Relaxed structures from a DFT study of the reaction Si-O + NH3 → Si-NH2 + H-O of one molecule with one Si-O bond in organosilicate glass (SiCOH) with two methyl groups to three Si (modelled as Si27C18O45H54)

They can include metastable forms, forms that only their symmetry keeps from distorting, and reference structures, such as a clean host or a free molecule. Many lattices were held, and may come from another functional. Learned potentials proposed many of the starting structures, and made any amorphous part.

A cell of the film after the gas was taken out (18 C, 54 H, 45 O and 27 Si atoms), relaxed in r2SCAN+rVV10:
144
Lattice="12.0142 -0.9735 0.2358 -0.9962 12.2226 0.3549 0.2379 0.334 12.0871" pbc="T T T"
H 6.121 2.876 0.323
O 0.551 6.125 0.302
H 3.587 1.633 0.478
Si 2.041 5.542 0.538
H 7.799 2.567 0.799
O 4.144 8.759 0.907
H 9.998 9.742 1.347
Si 11.223 5.459 1.4
H 9.229 11.322 1.551
O 7.968 6.044 1.753
H -0.434 8.769 1.916
O 2.332 5.432 2.12
C 9.761 10.525 2.075
O 10.773 4.108 2.19
H 11.414 1.05 2.369
O 5.789 7.348 2.403
C -0.546 7.787 2.386
Si 4.652 8.497 2.405
H 10.7 10.946 2.445
H 9.692 1.379 2.553
Si 7.303 7.021 2.841
H 1.588 9.804 2.899
H 0.337 7.602 3.008
O 8.141 8.389 2.983
O 5.235 9.884 2.997
C 10.66 1.441 3.059
H 3.388 2.792 3.3
H 10.608 6.858 3.299
H 7.38 3.676 3.379
O 3.441 8.001 3.351
Si 8.76 9.818 3.446
H 0.724 11.266 3.408
Si 11.04 3.184 3.508
Si 2.094 4.87 3.627
H 7.671 1.958 3.719
O 0.577 4.314 3.737
C 1.518 10.566 3.681
H 2.465 11.117 3.688
H 5.762 0.324 3.845
H 10.625 0.79 3.938
H 4.367 4.131 3.923
O 7.525 10.789 3.903
C 3.395 3.63 4.005
H 1.082 2.047 4.078
C 7.42 2.923 4.172
O 7.306 6.212 4.233
Si 5.992 10.43 4.336
H 0.628 0.39 4.506
H 6.42 2.833 4.608
C 6.079 -0.345 4.65
O 10.107 3.685 4.739
O 2.238 6.112 4.678
H 2.277 0.954 4.806
C 1.227 1.256 4.811
Si 3.096 7.463 4.841
O 9.698 9.571 4.751
H 3.3 3.238 5.021
Si 1.185 9.785 5.318
H 6.681 0.232 5.356
Si 8.669 3.385 5.447
O -0.285 9.09 5.356
O 6.06 9.222 5.436
H 4.185 11.532 5.533
O 2.258 8.599 5.617
Si 7.967 6.268 5.71
O 9.349 7.093 5.66
O 4.442 7.173 5.699
Si 10.175 8.47 5.832
O 8.229 4.764 6.214
Si 5.638 8.007 6.414
Si 0.664 1.738 6.493
O 1.292 10.876 6.506
H 7.778 11.294 6.474
O 8.787 2.216 6.555
O 11.068 0.937 6.704
O 6.901 7.02 6.668
H 5.782 4.341 6.78
O 1.346 3.129 7.015
H 4.05 4.527 7.08
H 1.14 6.219 7.205
Si 9.576 1.028 7.341
O 9.971 9.09 7.305
O 1.061 0.55 7.538
H 4.866 3.017 7.512
C 4.974 4.108 7.48
C 7.718 11.641 7.509
H 2.767 5.955 7.84
H 6.665 11.689 7.805
O 5.198 8.548 7.872
H 4.087 0.189 7.994
C 1.705 5.81 8.049
Si 0.917 11.393 8.009
H 8.217 10.886 8.124
H 11.091 6.386 8.217
Si 1.199 4.065 8.347
Si 10.498 8.691 8.806
O -0.019 10.286 8.755
O 9.659 1.4 8.924
H 1.453 6.403 8.938
C 2.494 11.678 8.903
O 11.655 3.123 9.029
H 9.491 6.463 8.955
C 10.51 6.865 9.012
H 3.084 10.76 8.994
Si 5.431 4.718 9.157
O 5.383 6.336 9.279
Si 5.57 7.929 9.337
O 2.06 3.347 9.534
O 6.921 4.157 9.473
O 7.091 8.321 9.705
O 9.487 9.431 9.844
Si 10.428 2.482 9.869
H 2.314 12.082 9.901
H 10.936 6.551 9.971
O 9.409 3.69 10.222
O 4.451 4.141 10.319
O 4.566 8.607 10.406
H 7.063 11.292 10.522
H 1.485 9.123 10.585
Si 7.93 4.084 10.739
Si 8.133 9.103 10.681
Si 3.06 3.472 10.803
H 4.062 1.231 10.979
H 11.643 0.794 11.18
O 7.992 5.598 11.335
C 7.403 10.651 11.342
C 11.021 1.667 11.409
C 2.033 9.401 11.49
H 2.228 10.477 11.453
C 3.371 1.831 11.578
H 7.264 1.888 11.65
H 2.443 1.264 11.709
Si 3.6 8.472 11.701
O 2.386 4.427 11.937
O 8.549 8.104 11.903
H 8.144 11.218 11.913
H 10.175 1.334 12.019
H 11.613 2.367 12.01
C 7.343 2.911 12.037
O 3.346 6.885 11.959
H 6.548 10.441 11.993
Si 8.777 6.568 12.335
H 1.38 9.213 12.348
O 10.347 6.194 12.377

A cell of the film with the gas or its products, at a minimum along the reaction's path (18 C, 57 H, 1 N, 45 O and 27 Si atoms), relaxed in r2SCAN+rVV10:
148
Lattice="12.1381 -0.1756 0.0355 -0.1779 12.2876 0.3125 0.0369 0.3095 12.2571" pbc="T T T"
O 0.006 0.97 0.07
O 1.06 7.367 0.253
Si 0.466 11.783 0.32
H 10.752 5.241 0.413
H 4.015 9.646 0.717
C 4.483 10.636 0.665
H 9.317 3.153 0.814
O 1.982 11.893 0.803
C 9.909 2.25 0.985
H 2.79 3.916 0.978
Si 10.662 9.435 1.003
O 4.22 1.099 1.133
H 5.487 10.564 1.093
H 9.222 1.425 1.198
O 7.213 4.573 1.218
O 5.029 7.051 1.215
H 8.257 9.089 1.238
O 11.743 10.621 1.316
H 8.654 10.817 1.287
Si 5.639 1.82 1.371
H 11.948 4.408 1.399
C 11.291 5.281 1.365
Si 0.088 7.023 1.512
Si 3.425 11.874 1.521
C 8.98 9.823 1.611
O 11.177 8.074 1.713
N 3.018 4.528 1.759
O 6.734 0.724 1.87
H 10.511 2.415 1.884
H 2.135 4.845 2.155
H 10.55 5.187 2.167
O 5.555 2.989 2.501
H 3.47 3.95 2.466
Si 6.6 4.247 2.711
H 8.931 9.801 2.702
O 1.02 6.907 2.838
Si 5.053 6.892 2.812
O 3.243 11.572 3.109
O 5.752 5.51 3.265
O 8.734 0.045 3.427
O 5.96 8.116 3.38
O 2.167 9.213 3.435
O 6.498 10.698 3.393
H 8.536 2.976 3.539
O 3.59 6.98 3.482
H 11.561 11.905 3.612
Si 6.953 12.246 3.552
Si 2.139 7.62 3.753
C 7.934 3.821 3.89
H 0.796 1.344 4.09
H 8.599 4.676 4.05
H 10.994 10.324 4.12
Si 2.992 10.394 4.179
H 2.403 2.039 4.323
Si 5.925 9.455 4.264
H 0.976 3.087 4.38
O 6.403 0.626 4.521
H 10.97 6.09 4.466
C 11.138 11.357 4.457
C 1.357 2.094 4.649
O 4.405 9.791 4.704
H 7.508 3.54 4.857
H 10.877 7.809 4.871
Si 9.54 12.051 5.021
C 11.014 6.807 5.291
O 1.739 7.404 5.298
H 11.875 11.33 5.265
O 9.854 1.18 5.496
O 2.204 10.936 5.475
O 6.824 9.272 5.591
O 4.303 0.194 6.029
H 10.301 4.184 6.017
H 10.173 6.605 5.963
O 8.826 10.955 5.988
Si 5.893 0.467 6.066
Si 0.472 6.869 6.169
Si 1.258 1.874 6.478
H 5.724 2.854 6.585
O 0.796 5.321 6.564
Si 7.525 10.278 6.678
Si 2.801 11.665 6.82
Si 10.284 1.903 6.892
C 9.855 3.689 6.884
H 8.778 3.878 6.873
O 1.879 0.463 6.99
C 6.215 1.988 7.042
H 3.918 5.544 6.978
O 6.461 11.462 7.048
O 11.882 1.74 7.093
H 7.284 2.19 7.144
O 2.106 3.087 7.163
O 0.406 7.791 7.501
Si 1.767 4.594 7.658
H 10.278 4.153 7.782
H 8.494 8.37 7.774
H 3.834 9.67 7.781
C 3.339 5.522 7.907
H 5.802 1.867 8.05
O 9.504 1.159 8.108
C 8.008 9.284 8.132
H 3.145 6.556 8.212
C 3.18 10.465 8.155
H 2.267 10.009 8.546
H 3.959 5.054 8.681
H 7.134 8.993 8.719
H 8.707 9.811 8.784
O 0.874 4.503 9.018
H 9.846 7.067 9.01
H 3.689 10.963 8.987
Si 0.057 7.985 9.065
O 11.954 9.408 9.323
Si 9.517 0.412 9.544
H 7.079 11.767 9.537
H 10.915 5.763 9.565
C 10.72 6.838 9.629
H 7.344 4.295 9.706
O 10.281 11.375 9.72
O 1.377 7.546 9.906
H 6.063 7.586 9.87
H 2.109 1.845 10.09
H 7.248 0.863 10.336
H 3.337 3.106 10.298
Si 11.372 10.421 10.425
C 7.624 12.252 10.352
Si 1.089 4.03 10.557
H 8.303 5.481 10.6
O 10.158 1.389 10.666
C 2.381 2.727 10.681
C 7.85 4.487 10.66
H 10.458 7.085 10.664
H 8.653 3.752 10.761
C 6.107 7.92 10.912
H 5.833 8.98 10.942
O 0.418 11.499 11.059
O 11.779 3.392 11.17
H 7.634 11.571 11.212
Si 1.874 6.922 11.307
H 7.145 7.831 11.251
O 1.535 5.345 11.406
O 3.454 7.164 11.396
O 10.669 9.569 11.628
H 2.547 2.403 11.712
O 5.334 5.322 11.721
Si 11.024 2.111 11.826
Si 4.957 6.901 11.923
H 4.611 11.211 11.862
Si 6.633 4.388 12.031
O 6.155 2.829 12.24

A cell of the film with the gas or its products, at a minimum along the reaction's path (18 C, 57 H, 1 N, 45 O and 27 Si atoms), relaxed in r2SCAN+rVV10:
148
Lattice="12.1381 -0.1756 0.0355 -0.1779 12.2876 0.3125 0.0369 0.3095 12.2571" pbc="T T T"
H 9.17 3.054 0.382
H 10.815 4.888 0.403
O 0.784 7.335 0.416
Si 10.31 9.519 0.51
H 3.929 9.724 0.455
C 4.38 10.723 0.515
C 9.738 2.151 0.611
H 9.035 1.322 0.741
H 7.888 9.563 0.655
O 10.451 7.958 0.913
H 5.385 10.629 0.935
O 1.818 11.806 0.926
O 7.278 4.356 0.96
H 8.542 11.184 0.975
C 8.701 10.115 1.139
O 11.592 10.393 1.054
O 4.061 1.054 1.32
Si 5.511 1.754 1.383
C 11.007 5.239 1.42
Si 11.627 6.96 1.421
Si 3.311 11.804 1.549
H 10.239 2.313 1.569
O 4.936 6.583 1.7
O 6.639 0.645 1.797
H 11.74 4.562 1.871
H 10.069 5.176 1.98
H 8.63 9.924 2.212
O 5.625 2.986 2.454
Si 6.95 3.979 2.527
O 2.076 6.315 2.869
O 12.016 7.47 2.923
H 8.679 2.276 3.019
O 3.257 11.319 3.095
Si 5.564 6.578 3.181
O 6.599 5.347 3.321
H 2.929 6.082 3.306
O 2.1 9.001 3.323
O 6.297 8.003 3.416
O 6.392 10.63 3.355
H 11.596 11.738 3.432
C 8.316 3.204 3.454
Si 6.923 12.158 3.455
H 9.163 3.887 3.558
Si 1.347 7.58 3.558
O 8.537 12.149 3.568
H 10.974 10.141 3.833
H 0.917 1.35 3.963
Si 2.975 10.1 4.108
H 2.549 1.977 4.223
Si 5.967 9.35 4.243
C 11.137 11.148 4.231
H 1.167 3.083 4.262
O 6.485 0.598 4.448
N 4.366 6.283 4.371
C 1.503 2.076 4.536
H 7.949 2.974 4.459
O 4.38 9.401 4.55
Si 9.575 11.9 4.818
H 4.472 5.426 4.902
H 10.453 6.391 5.012
H 4.02 7.03 4.964
H 11.856 11.066 5.055
O 9.988 1.065 5.192
O 1.275 7.414 5.164
O 2.264 10.656 5.449
H 10.514 4.119 5.593
O 6.768 9.322 5.64
H 10.548 7.922 5.88
O 8.865 10.898 5.89
Si 5.909 0.448 5.968
C 10.725 6.842 5.971
O 4.183 12.293 6.148
H 5.658 2.861 6.278
H 8.918 3.871 6.327
Si 0.368 6.787 6.349
Si 1.334 1.806 6.352
C 9.986 3.658 6.429
Si 10.358 1.87 6.555
O 0.836 5.237 6.58
H 10.055 6.447 6.737
Si 7.565 10.315 6.665
Si 2.855 11.529 6.708
O 1.944 0.368 6.806
O 11.928 1.655 6.883
C 6.069 2.037 6.873
H 4.025 5.427 7.004
O 6.567 11.553 7.041
H 7.115 2.254 7.112
O 2.124 2.991 7.155
H 10.345 4.136 7.348
Si 1.816 4.504 7.668
O 0.748 7.611 7.691
O 9.468 1.26 7.774
H 5.508 1.995 7.813
H 8.452 8.374 7.789
H 3.976 9.669 7.823
C 3.411 5.403 7.909
C 8.042 9.33 8.134
C 3.28 10.457 8.135
H 3.225 6.436 8.225
H 2.392 9.984 8.56
H 4.004 4.915 8.693
H 8.799 9.823 8.748
H 7.174 9.117 8.765
H 3.761 11.042 8.926
O 1.004 4.471 9.079
H 10.032 7.183 9.103
O -0.012 9.609 9.141
Si 9.722 0.491 9.176
Si 0.262 8.001 9.179
O 10.641 11.602 9.176
H 7.26 11.853 9.351
H 6.723 4.111 9.492
H 11.033 5.825 9.662
C 10.884 6.908 9.734
Si 11.477 10.576 10.097
O 10.39 1.505 10.248
H 2.263 1.884 10.241
H 7.808 5.312 10.21
O 1.52 7.7 10.163
C 7.931 12.176 10.15
H 8.182 3.585 10.345
H 7.615 0.704 10.382
C 7.369 4.319 10.352
H 6.014 7.762 10.421
H 3.485 3.147 10.483
Si 1.211 4.059 10.644
C 2.514 2.777 10.827
H 10.606 7.156 10.764
H 8.064 11.343 10.845
O 0.502 11.493 10.937
O 10.406 9.921 11.136
O 11.911 3.378 11.237
O 1.57 5.396 11.491
C 6.088 7.887 11.508
Si 11.043 2.067 11.617
Si 1.817 6.985 11.586
H 5.92 8.943 11.734
H 7.11 7.629 11.809
H 4.5 11.421 11.752
H 2.63 2.483 11.873
Si 6.404 4.243 11.911
O 5.116 5.25 11.869
O 3.36 7.263 11.945
O 5.896 2.702 12.182
O 12.031 0.956 12.275
Si 4.854 6.8 12.342
Si 0.415 11.973 12.498

A cell of the film after the reaction (18 C, 57 H, 1 N, 45 O and 27 Si atoms), relaxed in r2SCAN+rVV10:
148
Lattice="12.1381 -0.1756 0.0355 -0.1779 12.2876 0.3125 0.0369 0.3095 12.2571" pbc="T T T"
H 9.14 3.061 0.338
H 10.792 4.897 0.401
O 0.752 7.352 0.398
Si 10.28 9.529 0.493
H 3.868 9.697 0.527
C 9.706 2.16 0.576
H 7.854 9.563 0.586
C 4.326 10.693 0.557
H 9.003 1.328 0.694
O 10.424 7.973 0.911
H 8.495 11.185 0.928
O 7.261 4.356 0.965
H 5.338 10.601 0.96
O 1.782 11.812 0.973
C 8.654 10.116 1.089
O 11.543 10.418 1.057
O 4.046 1.052 1.32
Si 5.498 1.748 1.385
C 10.982 5.253 1.417
Si 11.602 6.973 1.413
H 10.19 2.324 1.543
Si 3.281 11.808 1.582
O 4.968 6.613 1.704
O 6.621 0.634 1.8
H 11.713 4.576 1.872
H 10.043 5.194 1.975
H 8.562 9.918 2.159
O 5.613 2.978 2.459
Si 6.939 3.971 2.531
O 2.084 6.381 2.828
O 11.993 7.481 2.916
H 8.656 2.255 3.014
O 3.239 11.354 3.139
Si 5.568 6.576 3.196
O 6.591 5.335 3.332
H 2.926 6.13 3.277
O 2.037 9.059 3.339
C 8.308 3.189 3.448
O 6.373 10.621 3.369
H 11.613 11.721 3.433
H 9.163 3.864 3.538
Si 1.327 7.612 3.547
O 6.307 7.991 3.47
Si 6.917 12.146 3.455
O 8.532 12.122 3.548
H 10.984 10.12 3.807
H 1.099 1.234 3.979
Si 2.951 10.119 4.132
H 1.237 2.988 4.224
C 11.141 11.123 4.218
H 2.677 1.96 4.286
Si 5.943 9.348 4.266
N 4.346 6.273 4.359
O 6.501 0.595 4.454
H 7.95 2.967 4.458
O 4.348 9.379 4.531
C 1.615 2.012 4.55
Si 9.574 11.871 4.796
H 4.432 5.409 4.881
H 10.459 6.396 5.027
H 3.997 7.017 4.955
O 1.272 7.41 5.149
H 11.846 11.033 5.053
O 9.986 1.036 5.169
H 10.567 4.091 5.539
O 2.273 10.661 5.495
O 6.711 9.35 5.68
H 10.547 7.919 5.909
O 8.864 10.863 5.864
Si 5.936 0.458 5.979
C 10.732 6.84 5.988
O 4.219 12.268 6.172
H 5.592 2.862 6.292
H 8.971 3.868 6.281
Si 1.38 1.787 6.365
C 10.036 3.641 6.381
Si 0.38 6.793 6.351
Si 10.385 1.849 6.518
O 0.856 5.247 6.587
Si 7.568 10.323 6.676
O 11.956 1.617 6.832
H 10.069 6.432 6.754
Si 2.891 11.519 6.752
O 2 0.37 6.875
C 6.069 2.06 6.866
H 7.115 2.324 7.052
H 4.064 5.385 7.051
O 6.618 11.593 7.067
O 2.124 2.997 7.173
H 10.405 4.12 7.295
Si 1.824 4.51 7.683
O 0.772 7.63 7.682
O 9.498 1.26 7.75
H 5.56 1.998 7.835
H 8.432 8.367 7.794
H 3.996 9.636 7.842
C 3.423 5.401 7.937
C 8.054 9.335 8.14
H 3.238 6.445 8.212
C 3.323 10.438 8.168
H 2.435 9.983 8.613
H 8.835 9.815 8.733
H 3.987 4.936 8.755
H 7.194 9.15 8.792
H 3.834 11.012 8.949
O 1.001 4.487 9.088
H 10.05 7.222 9.089
O 0.022 9.622 9.149
Si 9.749 0.503 9.159
Si 0.285 8.012 9.175
O 10.668 11.611 9.171
H 7.284 11.886 9.336
H 6.695 4.117 9.497
H 11.036 5.843 9.623
C 10.898 6.926 9.715
Si 11.493 10.583 10.1
C 7.958 12.196 10.138
O 10.42 1.527 10.219
H 7.762 5.335 10.214
O 1.538 7.695 10.16
H 2.238 1.888 10.254
H 8.163 3.614 10.348
H 7.648 0.72 10.38
C 7.339 4.335 10.356
H 5.976 7.734 10.396
H 3.472 3.14 10.487
Si 1.205 4.074 10.654
H 10.624 7.157 10.75
C 2.498 2.781 10.835
H 8.088 11.354 10.822
O 0.504 11.502 10.959
O 10.41 9.922 11.12
O 11.903 3.404 11.249
O 1.574 5.405 11.505
C 6.068 7.878 11.478
Si 11.037 2.085 11.607
Si 1.811 6.995 11.596
H 5.903 8.938 11.69
H 7.095 7.625 11.767
H 4.429 11.367 11.782
H 2.615 2.49 11.883
Si 6.38 4.246 11.92
O 5.09 5.251 11.89
O 3.347 7.278 11.982
O 5.882 2.702 12.186
O 12.021 0.978 12.278
Si 4.846 6.808 12.351
Si 0.392 11.988 12.517

A cell of the film after the gas was taken out (18 C, 54 H, 45 O and 27 Si atoms), relaxed in r2SCAN+rVV10:
144
Lattice="12.1381 -0.1756 0.0355 -0.1779 12.2876 0.3125 0.0369 0.3095 12.2571" pbc="T T T"
O 12.103 0.754 0.083
O 1.173 7.363 0.25
H 10.887 5.197 0.39
H 4.027 9.686 0.644
C 4.497 10.677 0.611
H 9.337 3.208 0.698
O 1.998 11.923 0.726
C 9.897 2.288 0.881
H 9.179 1.478 1.05
O 4.209 1.116 1.146
Si 10.748 9.377 1.076
H 5.495 10.602 1.051
O 7.173 4.633 1.178
C 11.419 5.239 1.345
O 4.66 6.844 1.325
O 11.814 10.59 1.339
Si 5.608 1.876 1.363
H -0.054 4.548 1.352
H 8.367 8.968 1.409
H 8.714 10.705 1.411
Si 0.22 6.973 1.516
Si 3.421 11.889 1.48
C 9.08 9.729 1.746
H 10.461 2.423 1.81
O 11.318 8.028 1.766
O 6.738 0.813 1.86
H 10.676 5.145 2.144
O 5.512 3.066 2.469
Si 6.613 4.271 2.687
O 1.157 6.815 2.832
H 9.065 9.73 2.838
Si 5.01 6.866 2.895
O 3.201 11.537 3.05
Si 7.131 -0.004 3.199
O 5.906 8.179 3.227
O 5.848 5.555 3.314
O 6.498 10.741 3.29
O 8.733 0.065 3.396
H 8.551 2.932 3.394
O 2.242 9.132 3.433
H 11.562 11.891 3.589
C 7.977 3.77 3.801
O 3.642 6.899 3.751
Si 2.168 7.56 3.835
H 8.663 4.607 3.97
H 0.644 1.454 4.051
Si 3.006 10.373 4.142
H 2.278 2.102 4.243
Si 5.94 9.493 4.161
H 11.007 10.324 4.156
H 0.884 3.181 4.385
H 10.941 6.019 4.426
O 6.392 0.612 4.5
C 11.138 11.37 4.451
C 1.247 2.171 4.61
O 4.448 9.844 4.674
H 7.582 3.458 4.772
H 10.826 7.745 4.786
Si 9.535 12.071 4.994
C 10.944 6.754 5.237
O 1.636 7.427 5.346
H 11.873 11.381 5.262
O 6.884 9.266 5.45
O 2.197 10.908 5.426
O 9.851 1.205 5.458
H 10.071 6.565 5.871
O 4.275 0.186 5.998
Si 5.87 0.425 6.04
O 8.819 10.983 5.971
H 10.22 4.193 6.119
Si 0.365 6.842 6.177
Si 1.207 1.899 6.433
H 5.783 2.81 6.572
O 0.715 5.299 6.566
Si 7.519 10.25 6.602
H 3.836 5.593 6.81
Si 2.76 11.668 6.768
O 1.827 0.47 6.891
Si 10.249 1.879 6.887
H 8.685 3.811 6.921
C 6.215 1.922 7.045
C 9.766 3.651 6.952
O 6.415 11.39 6.987
O 11.849 1.759 7.098
O 2.079 3.087 7.129
H 7.285 2.076 7.197
O 0.238 7.747 7.514
Si 1.75 4.598 7.622
H 8.674 8.441 7.705
C 3.318 5.551 7.775
H 3.803 9.714 7.8
H 10.155 4.088 7.88
H 5.749 1.813 8.031
C 7.973 9.214 8.039
O 9.484 1.039 8.051
H 3.126 6.579 8.102
C 3.091 10.48 8.125
H 7.086 8.718 8.443
H 2.168 9.983 8.438
H 3.993 5.088 8.505
H 8.456 9.786 8.835
O 0.933 4.52 9.029
H 3.508 10.989 9.001
H 9.788 6.975 9.123
Si -0.026 7.953 9.092
O 11.844 9.373 9.337
Si 9.515 0.44 9.553
H 7.271 4.306 9.671
H 10.901 5.711 9.682
C 10.681 6.782 9.728
H 7.059 11.82 9.703
O 10.186 11.336 9.842
O 1.342 7.558 9.88
H 2.186 1.843 10.092
H 3.434 3.095 10.232
H 7.258 1.055 10.303
H 6.51 7.792 10.328
C 7.619 12.404 10.442
O 10.252 1.506 10.527
H 8.22 5.523 10.535
Si 11.316 10.379 10.473
Si 1.211 4.049 10.56
C 7.785 4.522 10.615
C 2.489 2.734 10.654
H 8.602 3.803 10.719
H 10.437 7.048 10.763
O 0.391 11.456 11.051
O 11.916 3.419 11.217
Si 1.944 6.963 11.251
O 3.525 7.287 11.252
O 1.704 5.37 11.379
C 6.289 8.005 11.377
H 7.621 11.846 11.386
H 6.052 9.069 11.469
H 2.684 2.441 11.689
O 5.282 5.364 11.691
O 10.687 9.509 11.704
Si 11.073 2.147 11.77
H 4.634 11.269 11.814
Si 6.585 4.428 12
Si 4.924 6.933 11.988
H 7.203 7.812 11.952
O 6.109 2.872 12.219
Si 0.506 12.075 12.556

A cell of the film with the gas or its products, at a minimum along the reaction's path (18 C, 57 H, 1 N, 45 O and 27 Si atoms), relaxed in r2SCAN+rVV10:
148
Lattice="12.1381 -0.1756 0.0355 -0.1779 12.2876 0.3125 0.0369 0.3095 12.2571" pbc="T T T"
O 11.603 0.372 0.229
O 1.187 7.035 0.229
H 9.267 3.272 0.262
H 11.002 4.769 0.435
Si 0.252 11.558 0.368
H 8.824 1.567 0.531
C 9.651 2.289 0.533
H 3.596 9.68 0.451
C 4.155 10.625 0.479
O 1.742 12.028 0.694
H 7.356 10.504 0.76
H 5.132 10.431 0.927
O 7.08 4.499 0.964
O 4.009 1.071 1.129
Si 5.431 1.813 1.22
O 4.503 6.721 1.213
Si 10.739 9.068 1.198
H 0.124 4.186 1.369
C 11.554 4.842 1.375
O 11.904 10.205 1.412
Si 3.174 11.866 1.416
Si 0.256 6.631 1.498
O 6.569 0.718 1.595
H 10.03 2.35 1.557
O 11.287 7.627 1.675
H 8.417 8.775 1.904
H 8.961 10.451 2.136
H 10.838 4.715 2.193
C 9.258 9.406 2.212
O 5.445 2.988 2.345
Si 6.573 4.177 2.498
O 1.17 6.581 2.837
Si 4.945 6.76 2.763
O 5.837 8.089 3.033
O 6.438 10.626 2.987
O 2.957 11.431 2.962
O 5.84 5.475 3.132
O 8.524 0.103 3.229
Si 6.774 12.197 3.247
H 11.607 0.441 3.285
H 8.462 2.789 3.256
H 9.463 9.18 3.265
O 2.172 8.955 3.375
H 1.658 1.396 3.499
H 11.163 10.986 3.547
C 7.974 3.711 3.58
H 8.721 4.513 3.587
O 3.644 6.777 3.72
H 1.695 3.153 3.754
Si 2.148 7.393 3.818
Si 5.881 9.425 3.932
Si 2.901 10.24 4.042
O 6.051 0.431 4.17
C 2.008 2.188 4.169
H 3.103 2.164 4.157
C 11.088 11.868 4.184
H 10.909 6.036 4.375
O 4.404 9.799 4.464
H 7.632 3.565 4.608
H 10.8 7.757 4.774
Si 9.385 12.148 4.786
H 11.774 11.731 5.026
C 10.905 6.754 5.2
O 6.837 9.246 5.217
O 1.624 7.277 5.336
O 9.455 1.2 5.399
O 2.122 10.71 5.366
O 8.87 10.86 5.645
Si 5.745 0.342 5.774
H 10.022 6.56 5.819
Si 1.358 1.989 5.88
O 11.888 2.015 5.95
H 5.418 2.727 5.975
Si 0.302 6.815 6.173
H 9.748 4.154 6.335
Si 7.537 10.228 6.329
O 4.021 12.245 6.311
H 7.077 2.3 6.439
O 1.685 0.524 6.508
C 6.03 1.997 6.518
Si 10.41 1.813 6.574
O 0.549 5.285 6.664
O 6.509 11.444 6.702
Si 2.573 11.602 6.665
O 2.044 3.104 6.848
H 3.712 5.569 6.906
C 9.756 3.43 7.156
O 0.174 7.784 7.472
H 8.646 8.425 7.504
H 5.724 2.025 7.568
H 8.744 3.364 7.566
Si 1.634 4.488 7.586
O 10.464 0.707 7.77
C 7.957 9.223 7.801
H 10.415 3.82 7.938
C 3.166 5.482 7.852
H 3.297 9.727 8.068
H 2.942 6.493 8.205
H 7.055 8.761 8.213
C 2.624 10.583 8.186
H 7.714 1.448 8.449
H 1.627 10.201 8.42
H 3.833 5.012 8.585
H 8.444 9.813 8.581
O 0.842 4.137 8.973
H 9.68 6.717 8.95
H 2.961 11.174 9.044
Si 11.97 7.631 9.09
Si 9.782 0.411 9.216
C 7.957 0.657 9.163
H 7.232 12.051 9.163
H 10.848 5.473 9.445
H 7.005 4.184 9.458
O 11.611 9.175 9.452
C 10.571 6.526 9.558
O 1.177 7.364 9.849
H 2.346 1.615 9.93
H 3.54 2.926 9.9
O 9.972 11.161 9.936
H 7.593 0.978 10.143
O 10.425 1.461 10.264
H 8.095 5.294 10.297
H 6.412 7.834 10.273
C 2.675 2.528 10.442
H 8.336 3.543 10.432
C 7.581 4.331 10.38
Si 1.312 3.755 10.489
H 10.301 6.702 10.607
Si 11.096 10.197 10.576
Si 1.904 6.751 11.148
O 3.447 7.225 11.092
O 0.196 11.269 11.108
O 1.801 5.141 11.197
O 0.031 3.214 11.323
C 6.186 7.985 11.334
H 3.008 2.26 11.446
O 5.18 5.321 11.522
H 5.933 9.038 11.481
H 8.22 10.571 11.628
Si 11.006 1.953 11.692
H 4.336 11.258 11.699
H 6.978 11.632 11.674
Si 6.428 4.316 11.808
O 10.454 9.375 11.837
Si 4.823 6.875 11.872
H 7.101 7.779 11.903
O 5.845 2.802 12.05
N 7.777 11.287 12.201
